Relaxed structures from a DFT study of interstitial Se inside the layer in free-standing monolayer WSe2 (2H) under 2% biaxial tension

They can include metastable forms and reference structures, such as a clean host or a free molecule. Learned potentials proposed many of the starting structures, and made any amorphous part.

A slab (Se73W36, charge -1, net moment 1 μB), relaxed in HSE06:
109
Lattice="20.1177 0 0 -10.0589 17.4225 0 0 0 19" pbc="T T F"
Se -7.926 16.191 7.465
Se 1.695 5.001 7.809
Se -1.673 5.096 7.778
Se -3.363 7.819 7.847
Se -1.672 10.669 7.848
Se 1.66 10.657 7.844
Se -3.297 13.518 7.835
Se -0.017 13.537 7.848
Se 6.575 13.454 7.81
Se 4.809 16.323 7.778
Se 1.606 16.425 7.847
Se 16.922 1.845 7.94
Se 3.308 1.891 7.931
Se 6.708 1.945 7.856
Se 10.071 1.938 7.863
Se 13.449 1.901 7.88
Se 0.007 2.202 7.876
Se 5.029 4.84 7.87
Se 8.395 4.836 7.865
Se 11.763 4.824 7.866
Se 15.137 4.825 7.88
Se 6.718 7.736 7.859
Se 10.068 7.734 7.865
Se 13.417 7.732 7.863
Se 0.011 7.842 7.855
Se 3.367 7.782 7.854
Se -5.012 10.636 7.854
Se 5.003 10.616 7.854
Se 8.382 10.647 7.87
Se 11.729 10.641 7.856
Se -6.595 13.467 7.864
Se 3.273 13.492 7.855
Se 10.075 13.612 7.931
Se 8.155 16.315 7.876
Se -4.902 16.401 7.864
Se -1.658 16.445 7.854
W 6.765 0.008 9.5
W 18.815 0.752 9.501
W 5.038 2.896 9.5
W 8.389 2.899 9.5
W 11.758 2.886 9.5
W 15.151 2.867 9.5
W 1.71 3.17 9.5
W -1.639 3.328 9.5
W 6.715 5.807 9.5
W 10.079 5.796 9.5
W 13.439 5.797 9.5
W -3.319 5.921 9.5
W 0.01 5.937 9.5
W 3.359 5.871 9.5
W -5.031 8.727 9.5
W 5.037 8.707 9.499
W 8.387 8.704 9.5
W 11.743 8.708 9.5
W -1.684 8.77 9.5
W 1.69 8.76 9.499
W -3.333 11.615 9.5
W -0.006 11.619 9.5
W 3.318 11.579 9.5
W 6.654 11.578 9.5
W 10.07 11.612 9.5
W 13.435 11.56 9.5
W 4.922 14.445 9.5
W 8.168 14.357 9.5
W -8.186 14.54 9.5
W -4.923 14.457 9.5
W -1.667 14.501 9.5
W 1.622 14.496 9.5
Se -9.137 16.89 9.501
W -6.626 17.242 9.5
W 6.357 17.178 9.5
W 3.272 17.336 9.5
W -0.014 17.416 9.5
Se 16.922 1.845 11.061
Se 3.308 1.891 11.069
Se 6.708 1.945 11.144
Se 10.071 1.938 11.136
Se 13.449 1.901 11.119
Se 0.007 2.203 11.124
Se 5.029 4.84 11.129
Se 8.395 4.836 11.134
Se 11.763 4.824 11.133
Se 15.137 4.825 11.119
Se 6.718 7.736 11.14
Se 10.068 7.734 11.134
Se 13.417 7.732 11.136
Se 0.011 7.842 11.144
Se 3.367 7.782 11.145
Se -5.011 10.636 11.145
Se 5.003 10.615 11.145
Se 8.382 10.647 11.129
Se 11.729 10.64 11.144
Se -6.595 13.467 11.136
Se 3.273 13.492 11.144
Se 10.075 13.612 11.069
Se 8.155 16.315 11.124
Se -4.902 16.401 11.136
Se -1.658 16.445 11.145
Se 1.695 5.002 11.19
Se -1.673 5.097 11.222
Se -3.363 7.819 11.153
Se -1.672 10.669 11.151
Se 1.66 10.657 11.155
Se -3.297 13.518 11.164
Se -0.017 13.536 11.151
Se 6.575 13.454 11.19
Se 4.808 16.323 11.222
Se 1.606 16.425 11.153
Se -7.926 16.191 11.535

A slab (Se73W36, charge -1, net moment 1 μB), relaxed in HSE06:
109
Lattice="20.1177 0 0 -10.0589 17.4225 0 0 0 19" pbc="T T F"
Se -7.932 16.205 7.466
Se 1.692 5.005 7.816
Se -1.669 5.106 7.771
Se -3.364 7.827 7.849
Se -1.675 10.678 7.847
Se 1.659 10.664 7.845
Se -3.301 13.528 7.836
Se -0.019 13.544 7.847
Se 6.578 13.466 7.815
Se 4.805 16.325 7.773
Se 1.602 16.431 7.847
Se 3.312 1.901 7.924
Se 10.07 1.945 7.862
Se 13.447 1.905 7.883
Se 16.919 1.857 7.941
Se 6.709 1.95 7.857
Se 0.002 2.211 7.877
Se 5.03 4.848 7.871
Se 8.396 4.844 7.865
Se 11.762 4.832 7.866
Se 15.135 4.839 7.88
Se 6.719 7.744 7.859
Se 10.068 7.742 7.865
Se 13.414 7.743 7.862
Se 3.368 7.788 7.854
Se 0.011 7.853 7.854
Se -5.013 10.646 7.853
Se 5.005 10.625 7.854
Se 8.383 10.655 7.87
Se 11.728 10.651 7.856
Se -6.601 13.479 7.864
Se 3.27 13.498 7.854
Se 10.071 13.622 7.927
Se 8.146 16.332 7.871
Se -4.906 16.41 7.863
Se -1.66 16.451 7.853
W 6.762 0.011 9.499
W 10.041 0.001 9.499
W 18.801 0.762 9.5
W 5.038 2.902 9.499
W 8.389 2.906 9.499
W 11.755 2.893 9.499
W 15.144 2.886 9.499
W 1.717 3.165 9.499
W -1.635 3.349 9.499
W 6.716 5.815 9.499
W 10.079 5.804 9.499
W 13.436 5.81 9.499
W -3.314 5.924 9.499
W 0.003 5.948 9.499
W 3.361 5.877 9.499
W -5.035 8.738 9.499
W 5.038 8.715 9.499
W 8.387 8.713 9.499
W 11.742 8.718 9.499
W -1.684 8.78 9.499
W 1.692 8.766 9.499
W -3.336 11.624 9.499
W -0.009 11.627 9.499
W 3.319 11.587 9.499
W 6.659 11.586 9.499
W 10.069 11.623 9.499
W 13.434 11.571 9.499
W 8.176 14.379 9.499
W -4.928 14.469 9.499
W -1.668 14.509 9.499
W 1.619 14.502 9.499
W 4.918 14.454 9.499
W -8.194 14.554 9.499
Se -9.144 16.906 9.503
W 6.345 17.178 9.499
W -6.629 17.255 9.499
W 3.273 17.334 9.499
Se 3.312 1.901 11.074
Se 6.709 1.95 11.141
Se 10.07 1.945 11.136
Se 13.447 1.905 11.114
Se 16.918 1.857 11.057
Se 0.001 2.212 11.122
Se 5.03 4.848 11.127
Se 8.396 4.844 11.133
Se 11.762 4.832 11.132
Se 15.135 4.839 11.118
Se 6.718 7.744 11.139
Se 10.068 7.742 11.133
Se 13.415 7.743 11.136
Se -3.364 7.827 11.148
Se 3.368 7.788 11.145
Se 0.01 7.853 11.144
Se -5.013 10.646 11.145
Se 5.005 10.625 11.144
Se 8.383 10.655 11.129
Se 11.728 10.651 11.142
Se -6.601 13.479 11.134
Se 3.27 13.498 11.144
Se 10.072 13.622 11.072
Se 8.145 16.332 11.129
Se -4.906 16.41 11.135
Se -1.66 16.451 11.145
Se 1.692 5.005 11.182
Se -1.669 5.106 11.227
Se -1.675 10.678 11.151
Se 1.659 10.664 11.152
Se -3.3 13.528 11.162
Se -0.019 13.543 11.151
Se 6.578 13.466 11.184
Se 4.805 16.325 11.225
Se 1.602 16.431 11.151
Se -7.931 16.204 11.534

A slab (Se73W36, charge +2), relaxed in rev-vdW-DF2:
109
Lattice="20.2228 0 0 -10.1114 17.5135 0 0 0 19" pbc="T T F"
Se -8 16.294 7.451
Se -1.7 5.093 7.742
Se 4.85 16.439 7.741
Se 13.499 1.943 7.843
Se 6.751 1.952 7.827
Se 10.114 1.954 7.838
Se -0.004 2.186 7.828
Se 5.065 4.86 7.848
Se 8.433 4.865 7.838
Se 11.804 4.86 7.839
Se 15.178 4.851 7.843
Se 1.696 4.984 7.811
Se -3.391 7.835 7.832
Se 3.389 7.806 7.834
Se 6.754 7.776 7.83
Se 10.114 7.776 7.838
Se 13.476 7.776 7.837
Se 0.013 7.858 7.833
Se -5.041 10.691 7.832
Se -1.68 10.714 7.83
Se 1.678 10.706 7.824
Se 5.045 10.675 7.834
Se 8.435 10.696 7.847
Se 11.796 10.691 7.826
Se -6.655 13.547 7.846
Se -3.324 13.595 7.817
Se -0.008 13.611 7.83
Se 3.311 13.573 7.833
Se 6.644 13.553 7.81
Se 8.216 16.424 7.826
Se -4.949 16.503 7.847
Se -1.668 16.533 7.832
Se 1.63 16.532 7.832
Se 3.333 1.937 7.888
Se 16.973 1.876 7.912
Se 10.1 13.658 7.887
W 6.796 0.019 9.499
W 10.096 0.005 9.498
W 18.887 0.77 9.499
W 5.073 2.9 9.5
W 8.427 2.92 9.498
W 11.807 2.913 9.498
W 15.197 2.901 9.497
W 1.711 3.105 9.5
W -1.648 3.343 9.498
W 6.752 5.842 9.498
W 10.119 5.833 9.498
W 13.492 5.831 9.497
W -3.378 5.901 9.497
W -0.004 5.929 9.498
W 3.38 5.871 9.499
W 5.074 8.746 9.498
W 8.428 8.745 9.498
W -1.692 8.79 9.498
W 1.703 8.79 9.498
W 11.796 8.755 9.498
W 15.155 8.767 9.498
W 3.351 11.643 9.498
W 6.716 11.65 9.498
W 13.493 11.618 9.498
W -3.356 11.674 9.498
W 0.001 11.674 9.498
W 10.136 11.67 9.498
W -4.971 14.545 9.499
W 8.278 14.48 9.498
W -8.276 14.615 9.499
W -1.678 14.582 9.498
W 1.653 14.583 9.498
W 4.974 14.552 9.498
Se -9.214 16.994 9.5
W 6.391 17.268 9.498
W -6.685 17.373 9.5
W 3.311 17.488 9.497
Se 3.333 1.938 11.112
Se 16.972 1.876 11.084
Se 5.066 4.86 11.15
Se 8.435 10.696 11.149
Se 10.1 13.657 11.111
Se 13.499 1.943 11.152
Se 6.752 1.952 11.171
Se 10.115 1.954 11.158
Se -0.005 2.187 11.171
Se 8.434 4.866 11.158
Se 11.804 4.86 11.155
Se 15.178 4.851 11.151
Se 1.696 4.985 11.187
Se -3.391 7.835 11.163
Se 3.389 7.807 11.162
Se 6.754 7.776 11.166
Se 10.114 7.776 11.158
Se 13.476 7.776 11.158
Se 0.012 7.859 11.162
Se -5.04 10.69 11.164
Se -1.68 10.713 11.166
Se 1.678 10.707 11.171
Se 5.045 10.675 11.162
Se 11.796 10.69 11.17
Se -6.655 13.546 11.151
Se -3.324 13.594 11.18
Se -0.007 13.611 11.166
Se 3.311 13.573 11.162
Se 6.643 13.552 11.186
Se 8.214 16.423 11.172
Se -4.948 16.503 11.152
Se -1.667 16.533 11.165
Se 1.63 16.532 11.163
Se -1.701 5.093 11.254
Se 4.85 16.439 11.254
Se -7.999 16.293 11.549

A slab (Se73W36, charge +1, net moment 1 μB), relaxed in rev-vdW-DF2:
109
Lattice="20.2228 0 0 -10.1114 17.5135 0 0 0 19" pbc="T T F"
Se -7.989 16.288 7.437
Se 13.503 1.94 7.847
Se 6.749 1.952 7.833
Se 10.117 1.952 7.84
Se -0.004 2.194 7.831
Se 15.183 4.85 7.847
Se 5.059 4.86 7.85
Se 8.433 4.865 7.841
Se 11.806 4.86 7.844
Se 1.696 4.986 7.813
Se -1.698 5.1 7.75
Se -3.388 7.839 7.834
Se 3.386 7.809 7.835
Se 6.752 7.778 7.836
Se 10.114 7.778 7.841
Se 13.479 7.776 7.841
Se 0.013 7.865 7.834
Se -5.038 10.69 7.832
Se -1.68 10.715 7.832
Se 1.675 10.708 7.827
Se 5.041 10.677 7.835
Se 8.432 10.702 7.85
Se 11.795 10.693 7.833
Se -6.648 13.544 7.847
Se -3.32 13.593 7.819
Se -0.008 13.611 7.832
Se 3.307 13.57 7.834
Se 6.641 13.552 7.814
Se 4.845 16.434 7.75
Se 8.208 16.419 7.831
Se -4.942 16.499 7.847
Se -1.665 16.532 7.832
Se 1.628 16.528 7.834
Se 3.336 1.92 7.888
Se 16.976 1.874 7.916
Se 10.117 13.665 7.888
W 6.8 0.011 9.499
W 10.096 0.002 9.5
W 18.892 0.768 9.499
W 5.066 2.903 9.499
W 8.43 2.92 9.499
W 11.809 2.911 9.5
W 15.204 2.898 9.499
W 1.713 3.103 9.499
W -1.645 3.338 9.499
W 6.749 5.839 9.5
W 10.118 5.834 9.5
W 13.495 5.831 9.5
W -3.377 5.91 9.499
W -0.005 5.943 9.499
W 3.377 5.879 9.5
W 5.068 8.749 9.5
W 8.429 8.749 9.5
W -5.065 8.769 9.5
W -1.688 8.794 9.5
W 1.701 8.793 9.5
W 11.798 8.753 9.5
W 3.347 11.644 9.5
W 6.708 11.649 9.5
W 13.503 11.618 9.499
W -3.355 11.672 9.499
W -0.001 11.676 9.5
W 10.131 11.675 9.499
W -4.966 14.543 9.499
W 4.962 14.547 9.5
W 8.28 14.478 9.499
W -8.266 14.613 9.5
W -1.674 14.583 9.499
W 1.651 14.579 9.5
Se -9.211 16.992 9.498
W 6.397 17.269 9.499
W -6.678 17.365 9.5
W 3.305 17.483 9.5
Se 3.336 1.92 11.111
Se 16.976 1.875 11.083
Se 5.059 4.86 11.149
Se 8.432 10.702 11.149
Se 10.116 13.665 11.111
Se 13.503 1.94 11.152
Se 6.749 1.952 11.166
Se 10.117 1.952 11.159
Se -0.003 2.194 11.167
Se 15.183 4.85 11.152
Se 8.433 4.865 11.158
Se 11.806 4.86 11.155
Se 1.695 4.985 11.185
Se -1.698 5.1 11.249
Se -3.388 7.839 11.165
Se 3.386 7.809 11.164
Se 6.752 7.777 11.163
Se 10.115 7.778 11.158
Se 13.479 7.776 11.159
Se 0.013 7.864 11.166
Se -5.038 10.69 11.167
Se -1.68 10.715 11.168
Se 1.675 10.708 11.173
Se 5.041 10.677 11.164
Se 11.795 10.693 11.166
Se -6.648 13.544 11.152
Se -3.321 13.593 11.18
Se -0.008 13.611 11.168
Se 3.307 13.57 11.166
Se 6.642 13.553 11.185
Se 4.845 16.434 11.249
Se 8.209 16.419 11.168
Se -4.942 16.499 11.152
Se -1.665 16.532 11.167
Se 1.628 16.528 11.165
Se -7.988 16.288 11.563

A slab (Se73W36), relaxed in rev-vdW-DF2:
109
Lattice="20.2228 0 0 -10.1114 17.5135 0 0 0 19" pbc="T T F"
Se -7.978 16.282 7.431
Se 10.12 1.95 7.842
Se 13.508 1.935 7.848
Se 6.747 1.951 7.84
Se -0.002 2.203 7.835
Se 15.189 4.847 7.848
Se 8.433 4.864 7.842
Se 11.809 4.857 7.846
Se 1.696 4.986 7.817
Se -1.697 5.108 7.754
Se -3.384 7.844 7.834
Se 3.384 7.812 7.834
Se 6.751 7.778 7.84
Se 10.116 7.778 7.842
Se 13.483 7.774 7.842
Se 0.015 7.868 7.833
Se -5.034 10.688 7.829
Se -1.679 10.716 7.831
Se 1.673 10.71 7.826
Se 5.037 10.677 7.834
Se 11.795 10.695 7.84
Se -6.643 13.541 7.847
Se -3.318 13.591 7.821
Se -0.008 13.609 7.831
Se 3.305 13.566 7.833
Se 6.642 13.552 7.817
Se 4.84 16.429 7.754
Se 8.203 16.413 7.835
Se -4.937 16.496 7.847
Se -1.662 16.529 7.829
Se 1.627 16.522 7.834
Se 3.34 1.904 7.887
Se 16.982 1.871 7.918
Se 5.053 4.861 7.852
Se 8.429 10.707 7.852
Se 10.133 13.668 7.887
W 6.808 0.001 9.499
W 18.895 0.767 9.499
W 5.059 2.902 9.499
W 8.435 2.919 9.499
W 11.814 2.907 9.499
W 15.214 2.892 9.499
W 1.715 3.098 9.499
W -1.644 3.336 9.499
W 6.748 5.836 9.499
W 10.12 5.833 9.499
W 13.5 5.829 9.499
W -3.373 5.919 9.499
W 3.373 5.888 9.499
W -0.004 5.951 9.499
W 11.801 8.749 9.499
W -5.061 8.771 9.499
W -1.684 8.798 9.499
W 1.702 8.796 9.499
W 5.063 8.752 9.499
W 8.431 8.752 9.499
W -6.709 11.617 9.499
W 3.344 11.642 9.499
W 6.699 11.648 9.499
W -3.353 11.669 9.499
W -0.001 11.676 9.499
W 10.127 11.681 9.499
W -4.963 14.541 9.5
W 4.956 14.541 9.499
W 8.286 14.479 9.499
W -8.26 14.608 9.5
W -1.67 14.583 9.499
W 1.65 14.573 9.499
Se -9.212 16.995 9.499
W 6.4 17.269 9.499
W -6.669 17.362 9.5
W -0.014 17.511 9.499
W 3.299 17.475 9.499
Se 3.34 1.904 11.112
Se 16.982 1.871 11.081
Se 5.053 4.861 11.147
Se 8.429 10.707 11.147
Se 10.133 13.668 11.112
Se 10.12 1.95 11.157
Se 13.508 1.935 11.15
Se 6.747 1.951 11.159
Se -0.001 2.203 11.163
Se 15.189 4.847 11.15
Se 8.433 4.864 11.156
Se 11.809 4.857 11.152
Se 1.696 4.986 11.182
Se -1.697 5.107 11.244
Se -3.384 7.844 11.165
Se 3.384 7.812 11.165
Se 6.751 7.778 11.159
Se 10.116 7.778 11.156
Se 13.483 7.774 11.157
Se 0.015 7.868 11.166
Se -5.034 10.688 11.17
Se -1.679 10.716 11.168
Se 1.673 10.71 11.173
Se 5.038 10.677 11.165
Se 11.795 10.695 11.159
Se -6.643 13.541 11.152
Se -3.318 13.591 11.178
Se -0.008 13.609 11.168
Se 3.305 13.566 11.166
Se 6.642 13.552 11.182
Se 4.84 16.429 11.244
Se 8.203 16.413 11.163
Se -4.937 16.496 11.152
Se -1.662 16.529 11.17
Se 1.627 16.522 11.165
Se -7.977 16.282 11.569

A slab (Se73W36, charge -1, net moment 1 μB), relaxed in rev-vdW-DF2:
109
Lattice="20.2228 0 0 -10.1114 17.5135 0 0 0 19" pbc="T T F"
Se -7.909 16.242 7.408
Se 6.74 1.95 7.84
Se 10.115 1.949 7.842
Se 13.499 1.938 7.846
Se -0.012 2.226 7.805
Se 8.427 4.865 7.844
Se 11.804 4.861 7.846
Se 15.182 4.854 7.846
Se 1.693 4.987 7.814
Se -1.705 5.085 7.767
Se -3.382 7.839 7.832
Se 3.38 7.812 7.835
Se 6.747 7.78 7.841
Se 10.112 7.783 7.844
Se 13.481 7.779 7.842
Se 0.011 7.859 7.833
Se -5.027 10.684 7.828
Se -1.674 10.712 7.831
Se 1.675 10.708 7.826
Se 5.036 10.68 7.835
Se 11.793 10.702 7.84
Se -3.307 13.585 7.818
Se -0.002 13.607 7.831
Se 3.311 13.574 7.833
Se 6.639 13.554 7.815
Se 4.854 16.448 7.768
Se 8.176 16.411 7.805
Se -1.655 16.525 7.828
Se 1.631 16.523 7.832
Se 3.322 1.891 7.897
Se 16.953 1.888 7.925
Se 5.046 4.856 7.852
Se 8.43 10.716 7.852
Se -6.631 13.531 7.851
Se 10.134 13.692 7.897
Se -4.922 16.49 7.851
W 6.821 0 9.499
W 19.02 0.694 9.495
W 5.05 2.898 9.499
W 8.428 2.918 9.499
W 11.806 2.91 9.498
W 15.196 2.902 9.499
W 1.689 3.105 9.499
W -1.653 3.289 9.5
W 6.741 5.837 9.499
W 10.115 5.836 9.498
W 13.494 5.834 9.498
W -3.379 5.919 9.499
W -0.007 5.944 9.499
W 3.368 5.887 9.499
W -5.057 8.769 9.499
W -1.684 8.793 9.499
W 1.697 8.794 9.499
W 5.06 8.754 9.499
W 8.427 8.758 9.499
W 11.798 8.755 9.499
W -6.701 11.606 9.499
W 3.344 11.647 9.499
W -3.345 11.665 9.499
W 0.003 11.674 9.499
W 6.697 11.653 9.499
W 10.127 11.691 9.499
W -4.945 14.531 9.499
W 4.96 14.548 9.499
W 8.268 14.5 9.499
W -8.24 14.619 9.5
W -1.663 14.578 9.499
W 1.654 14.575 9.499
Se -9.207 16.992 9.5
W -6.669 17.34 9.5
W 6.437 17.302 9.499
W -0.011 17.508 9.499
W 3.295 17.48 9.499
Se 3.321 1.892 11.102
Se 16.95 1.89 11.074
Se 5.046 4.856 11.146
Se 8.429 10.715 11.146
Se -6.63 13.531 11.148
Se 10.133 13.692 11.102
Se -4.921 16.49 11.148
Se 6.74 1.95 11.158
Se 10.115 1.95 11.155
Se 13.498 1.939 11.151
Se -0.013 2.223 11.191
Se 8.427 4.865 11.154
Se 11.804 4.861 11.151
Se 15.182 4.854 11.151
Se 1.693 4.987 11.184
Se -1.706 5.085 11.231
Se -3.382 7.839 11.166
Se 3.38 7.812 11.163
Se 6.748 7.78 11.157
Se 10.112 7.783 11.154
Se 13.481 7.779 11.155
Se 0.011 7.859 11.165
Se -5.027 10.684 11.17
Se -1.674 10.712 11.167
Se 1.675 10.708 11.172
Se 5.036 10.68 11.163
Se 11.793 10.701 11.159
Se -3.307 13.585 11.181
Se -0.002 13.607 11.167
Se 3.311 13.574 11.165
Se 6.639 13.554 11.184
Se 4.854 16.448 11.231
Se 8.178 16.413 11.19
Se -1.654 16.525 11.17
Se 1.631 16.523 11.166
Se -7.908 16.242 11.592
